Relaxed structures from a DFT study of these cases:
- Zn in place of one Al atom in the top plane of the Al-terminated γ-TiAl(110) surface; indices of the four-atom cell
- Zn in place of one Al atom 2.7 Å below the Al-terminated γ-TiAl(110) surface; indices of the four-atom cell
- Zn in place of one Al atom 5.5 Å below the Al-terminated γ-TiAl(110) surface; indices of the four-atom cell

They can include metastable forms, forms that only their symmetry keeps from distorting, and reference structures, such as a clean host or a free molecule. Many lattices were held, and may come from another functional. Learned potentials proposed many of the starting structures, and made any amorphous part.

A slab (29 Al, 24 Ti and 1 Zn atoms), relaxed in rev-vdW-DF2 with the first 18 atoms held:
54
Lattice="8.5959 0 0 -2.7507 7.9604 0 0 0 24.7" pbc="T T F"
Al 4.298 0 5.5
Al -0.459 1.327 5.5
Al 3.381 2.654 5.5
Al -1.375 3.98 5.5
Al 2.464 5.307 5.5
Al -2.292 6.634 5.5
Ti 1.92 0.663 6.904
Ti 5.759 1.99 6.904
Ti 1.003 3.317 6.904
Ti 4.842 4.644 6.904
Ti 0.086 5.97 6.904
Ti 3.925 7.297 6.904
Al 4.298 0 8.307
Al -0.459 1.327 8.307
Al 3.381 2.654 8.307
Al -1.375 3.98 8.307
Al 2.464 5.307 8.307
Al -2.292 6.634 8.307
Ti 1.921 0.664 9.728
Ti 5.758 1.99 9.728
Ti 1.004 3.317 9.73
Ti 4.842 4.644 9.731
Ti 0.087 5.971 9.731
Ti 3.924 7.297 9.73
Al 4.298 0.001 11.119
Al -0.459 1.328 11.115
Al 3.381 2.655 11.119
Al -1.375 3.981 11.116
Al 2.464 5.308 11.12
Al -2.292 6.634 11.116
Ti 1.916 0.663 12.503
Ti 5.762 1.993 12.503
Ti 0.999 3.316 12.506
Ti 4.846 4.645 12.507
Ti 0.082 5.972 12.507
Ti 3.929 7.301 12.506
Al 4.295 0.007 13.921
Al -0.459 1.329 13.926
Al 3.383 2.65 13.921
Al -1.372 3.986 13.929
Al 2.464 5.309 13.905
Al 6.3 6.632 13.93
Ti 1.907 0.659 15.344
Ti 5.77 1.998 15.344
Ti 1.014 3.311 15.343
Ti 4.845 4.632 15.348
Ti 0.083 5.986 15.348
Ti 3.913 7.307 15.343
Al 4.296 0.011 16.656
Al -0.459 1.328 16.66
Al 3.382 2.647 16.655
Al -1.347 3.993 16.667
Zn 2.463 5.308 16.659
Al 6.274 6.624 16.668

A slab (29 Al, 24 Ti and 1 Zn atoms), relaxed in rev-vdW-DF2 with the first 18 atoms held:
54
Lattice="8.5959 0 0 -2.7507 7.9604 0 0 0 24.7" pbc="T T F"
Al 4.298 0 5.5
Al -0.459 1.327 5.5
Al 3.381 2.654 5.5
Al -1.375 3.98 5.5
Al 2.464 5.307 5.5
Al -2.292 6.634 5.5
Ti 1.92 0.663 6.904
Ti 5.759 1.99 6.904
Ti 1.003 3.317 6.904
Ti 4.842 4.644 6.904
Ti 0.086 5.97 6.904
Ti 3.925 7.297 6.904
Al 4.298 0 8.307
Al -0.459 1.327 8.307
Al 3.381 2.654 8.307
Al -1.375 3.98 8.307
Al 2.464 5.307 8.307
Al -2.292 6.634 8.307
Ti 1.922 0.665 9.73
Ti 5.755 1.989 9.728
Ti 1.007 3.318 9.728
Ti 4.84 4.642 9.73
Ti 0.088 5.971 9.727
Ti 3.923 7.297 9.727
Al 4.297 0.001 11.114
Al 8.136 1.327 11.112
Al 3.38 2.654 11.128
Al -1.376 3.981 11.112
Al 2.463 5.308 11.114
Al -2.293 6.634 11.114
Ti 1.917 0.663 12.501
Ti 5.764 1.992 12.501
Ti 0.997 3.316 12.501
Ti 4.844 4.645 12.501
Ti 0.088 5.972 12.504
Ti 3.923 7.296 12.504
Al 4.294 0.013 13.917
Al -0.456 1.328 13.918
Zn 3.381 2.653 13.897
Al 7.217 3.981 13.918
Al 2.468 5.295 13.918
Al -2.292 6.634 13.919
Ti 1.914 0.667 15.343
Ti 5.765 1.998 15.342
Ti 0.998 3.312 15.342
Ti 4.848 4.643 15.343
Ti 0.089 5.973 15.339
Ti 3.923 7.297 15.339
Al 3.381 2.655 16.626
Al 4.298 0.006 16.651
Al 8.136 1.328 16.657
Al -1.372 3.985 16.657
Al 2.464 5.306 16.652
Al -2.292 6.636 16.654

A slab (29 Al, 24 Ti and 1 Zn atoms), relaxed in rev-vdW-DF2 with the first 18 atoms held:
54
Lattice="8.5959 0 0 -2.7507 7.9604 0 0 0 24.7" pbc="T T F"
Al 4.298 0 5.5
Al -0.459 1.327 5.5
Al 3.381 2.654 5.5
Al -1.375 3.98 5.5
Al 2.464 5.307 5.5
Al -2.292 6.634 5.5
Ti 1.92 0.663 6.904
Ti 5.759 1.99 6.904
Ti 1.003 3.317 6.904
Ti 4.842 4.644 6.904
Ti 0.086 5.97 6.904
Ti 3.925 7.297 6.904
Al 4.298 0 8.307
Al -0.459 1.327 8.307
Al 3.381 2.654 8.307
Al -1.375 3.98 8.307
Al 2.464 5.307 8.307
Al -2.292 6.634 8.307
Ti 1.921 0.665 9.727
Ti 5.761 1.991 9.727
Ti 1.001 3.316 9.727
Ti 4.841 4.642 9.727
Ti 0.09 5.972 9.728
Ti 3.922 7.296 9.728
Al 4.294 0.013 11.111
Al -0.457 1.329 11.111
Zn 3.381 2.654 11.111
Al 7.217 3.98 11.111
Al 2.467 5.296 11.111
Al -2.293 6.635 11.111
Ti 1.919 0.666 12.496
Ti 5.761 1.993 12.497
Ti 1 3.317 12.497
Ti 4.841 4.644 12.496
Ti 0.089 5.973 12.497
Ti 3.921 7.298 12.498
Al 4.297 0.002 13.916
Al -0.46 1.329 13.914
Al 3.38 2.656 13.904
Al -1.376 3.983 13.914
Al 2.463 5.309 13.916
Al -2.293 6.636 13.914
Ti 1.92 0.668 15.335
Ti 5.755 1.993 15.338
Ti 1.006 3.321 15.337
Ti 4.841 4.646 15.335
Ti 0.086 5.973 15.341
Ti 3.924 7.301 15.341
Al -0.46 1.332 16.65
Al 3.38 2.658 16.648
Al -1.376 3.984 16.65
Al 4.296 0.005 16.651
Al 2.464 5.31 16.651
Al -2.293 6.638 16.651
